Relaxed structures: amorphous Ta80Y14Al6 oxide

A learned potential made each cell by melting and quenching, and DFT then relaxed it at 0 K.

A cell of the glass, with its volume free (Al2O69Ta24Y4), relaxed in r2SCAN+rVV10:
99
Lattice="11.0646 0 0 0 11.0646 0 0 0 11.0646" pbc="T T T"
O 2.432 5.077 0.089
O 0.072 10.374 0.254
O 10.715 5.774 0.527
O 5.753 10.834 0.463
Ta 4.311 4.863 0.624
O 7.559 7.393 0.604
O 0.944 2.88 0.707
O 7.804 2.596 0.824
O 8.341 10.076 1.03
Ta 6.707 9.099 1.091
O 2.139 8.929 1.319
O 10.064 1.227 1.353
O 3.709 3.171 1.617
O 6.048 4.919 1.657
Y 8.954 6.108 1.797
O 4.941 8.609 1.776
Y 3.836 10.634 1.762
O 2.17 0.88 1.902
Ta 10.038 10.305 1.958
Ta 8.736 2.293 2.354
Ta 2.144 2.655 2.368
O 3.862 5.718 2.364
O 9.563 3.95 2.536
O 9.942 8.439 2.647
Y 2.829 7.59 2.885
O 1.161 4.299 3.02
O 7.127 8.529 2.962
O 0.253 10.767 3.227
O 5.921 10.784 3.186
O 8.686 0.403 3.29
Ta 5.587 5.405 3.417
O 7.506 5.796 3.535
O 7.271 2.465 3.643
O 3.656 9.48 3.704
Ta 5.48 8.895 3.911
O 10.877 2.163 4.113
O 5.071 3.78 4.108
O 1.143 7.629 4.145
O 2.751 2.384 4.189
O 10.053 5.976 4.152
O 4.863 7.076 4.165
Ta 10.889 4.086 4.346
Ta 6.914 0.8 4.401
Ta 10.476 8.004 4.551
Ta 0.036 0.429 5.09
O 5.197 1.275 5.184
O 9.091 3.888 5.205
O 10.238 9.768 5.173
Ta 4.101 2.783 5.45
Ta 8.32 5.58 5.392
O 8.718 7.538 5.595
O 6.409 5.479 5.747
O 5.632 9.264 5.73
O 1.621 0.251 5.919
O 0.828 4.259 5.932
O 3.612 4.772 5.967
O 7.625 0.419 6.088
O 11.059 7.695 6.51
O 10.093 0.975 6.643
O 2.661 8.715 6.715
O 5.499 3.245 6.929
Al 4.403 8.783 6.889
O 2.815 2.489 6.968
Ta 5.069 5.417 7.166
O 8.96 5.637 7.217
Ta 2.107 4.348 7.424
O 4.863 7.209 7.466
O 2.09 6.219 7.579
O 9.145 9.475 7.628
Ta 8.696 0.149 7.71
Ta 9.322 7.476 7.657
Y 2.557 0.391 7.948
Ta 1.381 7.961 7.878
O 4.374 10 8.125
O 3.859 4.405 8.479
O 6.293 5.132 8.643
O 7.704 7.476 8.683
O 1.165 9.809 8.682
O 7.043 10.953 8.764
Ta 5.53 2.979 8.865
O 0.951 4.207 8.904
O 10.676 7.392 8.909
O 4.697 1.29 9.05
O 7.361 2.686 9.102
O 9.592 0.739 9.351
O 1.337 1.279 9.585
Ta 5.463 10.506 9.625
O 2.103 7.769 9.778
Ta 6.788 6.546 10.03
O 6.052 8.718 10.211
O 10.038 3.176 10.328
Al 8.272 3.445 10.396
O 3.349 10.405 10.487
Ta 10.866 1.358 10.561
O 5.176 3.537 10.625
O 4.983 6.314 10.637
Ta 1.772 9.405 10.593
O 7.996 5.17 10.674
Ta 0.674 4.497 10.787

A cell of the glass, with its volume free (Al2O69Ta24Y4), relaxed in r2SCAN+rVV10:
99
Lattice="10.7607 0 0 0 10.7607 0 0 0 10.7607" pbc="T T T"
Ta 8.703 4.417 0.106
O 4.588 8.104 0.052
Ta 1.291 10.713 0.223
O 4.704 3.282 0.262
Ta 5.567 5.036 0.339
O 8.378 0.798 0.586
O 6.93 9.299 0.825
Ta 3.007 2.768 0.893
Ta 2.688 7.702 0.933
O 9.746 2.966 1.032
O 3.884 5.744 1.15
Ta 8.827 9.693 1.197
O 6.905 3.762 1.288
O 1.639 3.882 1.608
O 0.019 10.198 1.688
O 1.548 1.385 1.768
O 8.926 5.346 1.819
O 1.177 7.129 1.758
O 2.544 9.67 1.816
O 6.172 6.057 1.971
O 5.085 0.069 2.149
Y 6.692 1.564 2.104
Ta 0.242 2.886 2.377
O 3.931 2.508 2.586
O 3.816 7.797 2.624
O 8.7 8.35 2.602
Al 1.214 10.725 3.013
O 7.964 10.697 2.99
Ta 7.41 4.822 3.127
Ta 4.406 5.974 3.203
Y 10.175 6.713 3.233
Ta 4.203 9.63 3.194
O 2.87 5.105 3.503
O 0.041 1.328 3.634
O 5.982 8.774 3.588
O 7.736 2.939 3.71
O 10.616 3.954 3.83
O 2.931 0.365 3.88
O 5.678 4.744 3.95
O 8.266 5.953 4.238
Ta 7.732 9.192 4.158
O 1.135 9.55 4.314
O 5.79 1.575 4.454
Ta 3.905 2.133 4.529
O 2.078 2.859 4.61
O 9.355 8.364 4.936
O 0.508 6.486 5.122
O 4.125 6.686 5.052
O 3.994 9.243 5.196
Ta 0.314 2.373 5.332
Ta 7.494 1.978 5.506
O 7.748 10.735 5.485
Y 2.236 5.18 5.623
O 9.255 2.563 5.705
O 4.331 3.616 5.66
Ta 2.261 10.142 5.747
O 6.806 8.512 6.001
O 0.868 0.776 6.111
O 3.596 0.988 6.118
Ta 5.143 7.611 6.375
Ta 10.366 7.646 6.407
O 1.527 8.483 6.478
O 6.695 3.224 6.606
O 0.736 3.775 6.677
O 5.712 5.874 6.926
O 9.341 6.332 7.108
O 5.584 10.594 7.292
Ta 5.093 4.069 7.387
O 9.091 9.032 7.399
Ta 7.484 9.98 7.408
O 8.212 1.126 7.54
O 3.152 4.207 7.622
O 2.186 6.318 7.644
O 4.121 8.016 7.834
O 2.675 10.046 7.837
Ta 4.11 0.711 8.132
O 2.312 1.742 8.123
O 4.955 2.399 8.363
Ta 1.29 3.16 8.421
O 0.217 7.899 8.439
Ta 2.078 8.132 8.402
O 6.754 8.288 8.616
O 10.393 2.471 8.895
Al 3.003 5.397 9.026
Y 8.821 7.158 9.058
O 4.789 5.18 9.273
O 7.504 10.531 9.311
Ta 8.816 1.319 9.431
O 7.961 2.932 9.744
O 4.746 10.679 9.766
O 10.587 0.285 9.933
O 2.192 3.99 9.923
O 9.89 5.317 9.852
O 2.483 6.807 9.956
Ta 5.873 9.189 10.082
O 7.251 5.642 10.246
O 1.954 9.078 10.256
O 2.665 1.255 10.486
O 9.364 8.539 10.671

A cell of the glass, with its volume free (Al2O69Ta24Y4), relaxed in r2SCAN+rVV10:
99
Lattice="11.0677 0 0 0 11.0677 0 0 0 11.0677" pbc="T T T"
Ta 0.192 8.22 0.002
Ta 2.471 1.105 0.355
Ta 4.929 6.123 0.601
O 4.873 9.98 0.656
Ta 6.618 10.758 0.746
O 0.93 1.987 0.834
O 9.388 7.125 0.837
O 3.439 5.004 0.994
O 6.666 7.577 0.991
Ta 10.162 5.334 1.163
O 10.925 9.668 1.21
O 2.392 10.526 1.165
O 6.082 3.137 1.264
O 8.231 9.902 1.332
Ta 3.512 8.936 1.44
O 9.455 1.387 1.631
O 1.805 7.906 1.554
O 3.48 2.262 1.669
O 0.56 4.211 1.845
O 8.803 4.622 2.233
O 6.112 5.526 2.2
Al 7.163 4.099 2.349
O 4.468 7.444 2.304
Ta 10.881 2.253 2.442
O 5.911 0.48 2.519
Ta 2.601 4.103 2.483
Ta 9.803 10.526 2.461
Ta 5.179 2.343 2.833
O 10.878 6.55 2.804
Al 1.468 7.061 3.059
Ta 6.332 7.35 3.067
O 0.189 0.528 3.164
O 3.825 9.658 3.257
O 4.175 3.846 3.492
O 2.307 5.623 3.476
O 6.45 9.194 3.524
O 1.737 2.583 3.557
O 9.806 9 3.584
O 6.721 3.028 3.686
O 8.065 6.861 3.731
O 8.614 0.381 3.839
O 10.272 3.098 4.033
O 4.247 1.198 4.327
Ta 9.791 7.213 4.319
Ta 5.244 10.519 4.28
O 1.335 8.036 4.497
O 5.487 6.894 4.691
O 1.993 10.809 4.977
Ta 2.291 1.62 5.152
O 10.149 5.454 5.207
Ta 8.407 0.846 5.574
Ta 2.488 9.029 5.626
O 6.651 0.025 5.752
O 4.399 9.764 5.797
O 3.173 3.213 5.861
Ta 10.43 3.713 5.862
O 0.595 2.107 6.03
O 9.741 7.935 6.036
O 8.822 2.645 6.102
O 3.449 7.46 6.413
O 9.716 11.025 6.431
Ta 5.389 6.786 6.577
O 7.319 6.551 6.689
O 1.123 4.591 6.906
O 2.627 0.974 7.055
O 4.801 5.124 7.163
O 1.641 9.301 7.229
Ta 3.065 4.333 7.342
Ta 8.706 7.478 7.605
Y 0.469 0.287 7.703
O 8.11 9.177 7.736
O 9.916 4.275 7.785
O 5.41 8.004 7.994
Y 6.182 10.142 8.003
O 5.527 1.235 8.23
O 10.411 6.807 8.302
Ta 3.706 0.941 8.625
O 3.476 3.111 8.619
O 2.399 5.886 8.605
Y 3.185 8.108 8.728
O 4.044 10.16 8.738
Ta 0.529 5.39 8.751
O 10.149 1.373 8.943
O 7.76 3.085 9.037
Ta 9.569 3.086 9.276
O 7.894 6.958 9.405
O 1.9 0.713 9.603
O 0.521 3.745 9.554
Y 5.876 2.935 10.015
O 1.505 8.775 9.966
O 9.76 8.856 10.081
O 6.928 9.612 10.167
O 5.619 5.182 10.293
O 4.16 1.466 10.485
O 0.37 6.221 10.732
Ta 8.063 8.144 10.787
O 6.942 1.161 10.888
O 9.506 4.161 10.908
O 3.976 7.628 10.892

A cell of the glass, with its volume free (AlO69Ta24Y5), relaxed in r2SCAN+rVV10:
99
Lattice="11.1194 0 0 0 11.1194 0 0 0 11.1194" pbc="T T T"
O 7.854 0.294 0.071
Al 7.926 4.375 0.054
O 1.925 10.651 0.153
Ta 9.656 1.169 0.387
O 4.403 9.935 0.609
O 8.687 2.893 0.724
O 0.651 5.083 0.939
O 3.966 1.186 1.292
Ta 2.92 9.009 1.469
Y 6.096 0.156 1.556
O 7.357 4.873 1.63
O 0.589 9.222 1.599
O 2.315 7.198 1.808
O 10.151 0.5 1.974
O 1.713 1.942 2.104
Y 0.035 7.118 2.143
Ta 1.021 3.62 2.24
O 2.865 4.559 2.304
O 6.63 2.126 2.464
O 10.379 3.085 2.564
O 9.247 8.189 2.617
O 4.433 8.433 2.557
Ta 8.744 4.158 2.668
O 2.446 10.383 2.774
O 9.78 5.588 3.038
O 6.925 9.741 3.049
Ta 3.299 1.006 3.084
O 4.263 2.664 3.491
Y 0.357 10.682 3.634
O 4.843 11.067 3.578
O 0.832 8.465 4.041
Ta 8.265 8.714 4.005
Ta 6.24 2.74 4.147
Ta 3.48 4.448 4.133
Ta 5.221 9.124 4.115
O 1.315 3.875 4.162
O 7.795 3.998 4.327
O 6.464 7.646 4.368
O 5.36 4.652 4.477
O 9.286 10.275 4.511
O 2.091 1.115 4.592
O 7.524 1.335 4.752
O 2.96 6.139 4.772
O 10.739 1.604 4.909
O 3.581 8.763 5.034
Ta 1.986 7.701 5.272
O 8.739 7.416 5.445
Ta 9.078 0.869 5.602
O 5.305 2.072 5.663
Ta 1.177 2.578 5.703
O 0.388 6.494 5.726
O 3.085 3.388 5.755
Y 6.933 5.833 5.78
O 6.135 9.821 5.835
O 0.331 10.503 6.086
O 3.837 0.037 6.65
O 9.059 2.538 6.583
Ta 10.087 6.86 6.844
Ta 4.072 1.929 7.021
O 1.832 8.278 7.032
O 0.422 3.474 7.145
O 8.83 5.404 7.115
O 6.758 3.887 7.196
O 8.937 11.025 7.211
O 2.096 1.8 7.297
Ta 5.236 10.127 7.44
O 5.682 6.181 7.542
O 9.932 8.586 7.6
O 4.447 8.432 7.696
Ta 10.751 10.346 7.72
O 5.63 1.021 8.017
Ta 8.471 3.583 7.973
O 4.312 3.394 8.268
O 11.033 1.014 8.4
O 10.914 6.337 8.499
Ta 5.497 4.796 8.732
Ta 2.818 8.393 8.684
O 6.738 9.968 8.747
O 1.042 9.536 8.948
O 8.189 1.925 9.028
Ta 0.89 2.566 8.979
O 2.846 6.6 8.992
O 10.052 3.883 9.17
O 3.751 10.287 9.168
Ta 6.949 0.576 9.446
O 7.213 4.329 9.594
O 2.529 1.788 9.765
O 1.384 4.328 9.789
Ta 10.86 5.441 10.135
O 4.805 5.314 10.386
O 5.478 0.981 10.546
O 10.177 10.517 10.487
Ta 3.495 0.397 10.628
O 0.03 2.062 10.739
O 2.482 8.316 10.725
Ta 0.441 9.309 10.825
O 11.095 7.415 10.892
O 9.227 5.524 11.008
Y 2.857 5.871 11.116

A cell of the glass, with its volume free (Al2O69Ta24Y4), relaxed in r2SCAN+rVV10:
99
Lattice="11.3851 0 0 0 11.3851 0 0 0 11.3851" pbc="T T T"
Al 6.879 7.968 0.071
O 11.375 3.015 0.22
Y 8.802 10.579 0.436
O 5.376 1.308 0.614
O 6.755 9.754 0.99
O 5.267 4.386 1.267
O 2.258 1.33 1.433
O 8.939 3.463 1.434
O 0.334 7.654 1.475
O 6.726 7.124 1.616
O 1.73 9.722 1.589
O 7.733 0.735 1.705
O 2.234 5.045 1.704
Y 6.756 2.803 1.809
Ta 2.28 6.838 1.786
O 4.11 7.097 1.812
Y 1.246 3.202 1.95
O 9.244 6.527 2.17
Ta 6.232 11.096 2.214
Ta 5.567 5.875 2.312
O 9.648 9.572 2.263
Ta 2.506 11.222 2.429
O 4.309 10.846 2.562
Ta 10.336 7.981 2.694
Ta 9.096 4.798 2.902
O 11.014 4.415 2.975
O 7.179 4.701 3.037
O 5.957 1.553 3.467
O 1.911 7.331 3.589
O 6.871 10.252 3.723
O 1.675 0.26 4.021
O 4.925 5.817 4.104
O 1.14 2.899 4.181
O 9.247 3.35 4.52
O 10.849 8.122 4.5
O 9.375 5.667 4.68
O 3.728 1.902 4.938
Ta 11.103 4.004 4.978
O 0.785 5.505 5.258
O 5.716 8.347 5.282
Ta 5.615 1.834 5.39
Ta 1.957 1.607 5.546
Ta 1.532 7.302 5.508
O 8.69 9.271 5.508
O 6.924 3.22 5.589
Ta 6.876 9.719 5.589
O 7.026 6.001 5.744
O 6.237 0.168 5.866
Ta 8.176 4.598 5.919
Ta 5.117 6.505 5.913
O 3.338 7.296 5.87
Ta 10.557 9.55 6.044
O 1.044 9.043 6.084
O 10.622 11.378 6.085
O 0.02 2.44 6.288
O 2.016 0.165 6.626
O 10.077 4.557 6.773
O 4.46 4.883 6.757
O 2.417 2.77 7.139
O 5.051 2.294 7.191
O 1.251 6.734 7.42
Ta 10.431 1.36 7.642
O 6.734 9.701 7.591
O 8.654 0.757 7.717
O 5.595 7.215 7.652
O 10.206 9.138 7.784
Ta 3.852 3.604 8.013
O 7.861 4.67 7.954
O 4.155 10.34 8.242
Al 7.584 10.995 8.503
Ta 4.984 8.741 8.636
Y 2.523 0.286 8.702
O 0.213 0.557 8.727
Ta 10.081 5.009 8.677
O 9.46 6.803 8.759
O 10.076 2.926 8.948
O 3.315 7.786 8.909
O 2.905 4.966 9.073
Ta 1.89 6.575 9.145
O 6.432 0.566 9.427
O 5.423 3.834 9.369
O 3.761 1.989 9.53
O 0.307 5.247 9.464
Ta 9.794 8.524 9.625
O 8.59 10.076 9.579
Ta 7.087 4.741 9.718
O 0.344 7.906 9.728
Ta 5.548 1.914 10.261
O 9.006 4.705 10.34
O 5.755 8.74 10.288
O 2.14 10.242 10.307
O 6.685 6.313 10.473
O 7.193 3.024 10.809
O 9.377 1.09 10.95
Ta 9.668 2.857 11.032
O 10.756 9.732 10.999
O 8.64 8.109 11.094
O 2.195 7.333 11.23
Ta 1.138 9.056 11.204

A cell of the glass, with its volume free (Al2O69Ta24Y4), relaxed in r2SCAN+rVV10:
99
Lattice="11.0251 0 0 0 11.0251 0 0 0 11.0251" pbc="T T T"
O 1.515 7.989 0.235
O 2.056 4.053 0.33
O 8.051 5.392 0.296
O 3.535 1.047 0.448
O 4.468 9.604 0.441
O 0.861 1.3 0.523
O 3.664 6.452 0.469
Ta 5.242 1.756 0.722
O 9.833 7.024 0.896
O 8.92 0.388 1.107
O 6.902 3.004 1.171
O 5.975 5.64 1.507
O 10.789 4.577 1.648
O 6.05 0.196 1.658
Ta 0.382 7.651 1.693
O 7.137 8.978 1.911
Al 4.388 6.215 2.025
Y 7.831 6.902 2.037
Ta 1.695 4.368 2.069
O 0.437 9.482 2.219
Ta 4.945 9.557 2.284
Y 1.73 0.609 2.367
O 1.589 6.379 2.482
Ta 7.811 10.75 2.451
O 4.963 2.265 2.572
O 10.782 1.796 2.767
O 2.42 2.722 2.761
O 4.682 7.769 2.751
O 3.528 4.943 2.913
Ta 6.941 3.05 3.086
O 3.478 10.348 3.151
O 8.634 3.846 3.538
O 10.448 7.492 3.529
O 7.535 1.34 3.565
Al 4.036 3.366 3.639
O 9.124 10.069 3.595
Ta 10.349 3.049 3.951
O 0.706 4.317 4.045
O 6.154 10.093 3.995
O 7.54 6.484 4.146
O 5.749 3.949 4.172
Ta 10.751 9.284 4.171
O 0.994 10.75 4.382
O 1.532 8.389 4.805
Y 1.463 6.186 4.977
O 3.478 2.896 5.214
O 10.652 2.052 5.483
Ta 2.461 9.924 5.538
O 4.208 9.127 5.681
Ta 5.831 10.097 5.848
Ta 7.284 6.336 5.944
O 9.935 9.153 5.882
O 4.885 0.716 6.037
O 3.068 5.618 6.237
O 6.956 8.376 6.214
O 2.128 0.742 6.316
O 7.788 4.563 6.505
O 5.564 6.242 6.603
O 0.187 5.892 6.735
O 7.595 10.706 6.652
Ta 3.619 1.993 6.81
O 8.706 6.971 7.129
Ta 8.573 8.987 7.202
O 1.925 9.393 7.178
Ta 0.396 1.66 7.257
O 7.072 1.997 7.545
O 10.897 10.863 7.542
O 9.88 2.826 7.624
O 4.573 3.508 7.637
Ta 4.233 5.324 7.63
O 1.933 2.794 7.652
Ta 8.207 3.478 7.997
O 5.45 10.197 8.121
Ta 10.526 6.467 8.301
O 10.056 8.381 8.43
Ta 7.135 0.381 8.62
O 3.723 1.056 8.671
O 1.195 7.63 8.79
Ta 0.686 9.574 8.785
O 9.186 5.123 8.891
O 7.943 9.652 8.87
O 2.905 5.596 8.965
O 0.352 1.639 9.201
O 3.933 8.396 9.246
O 5.55 5.692 9.326
O 8.643 1.095 9.451
O 7.234 3.573 9.632
Ta 4.191 10.366 9.616
O 2.236 10.285 9.665
Y 2.286 2.317 10.023
O 0.248 5.65 9.956
Ta 2.781 7.165 10.03
O 5.882 0.644 10.133
O 10.634 10.279 10.197
Ta 10.185 1.05 10.748
Ta 6.203 4.698 10.732
O 9.786 3.029 10.802
O 4.743 3.391 10.816
Ta 9.869 4.86 10.989
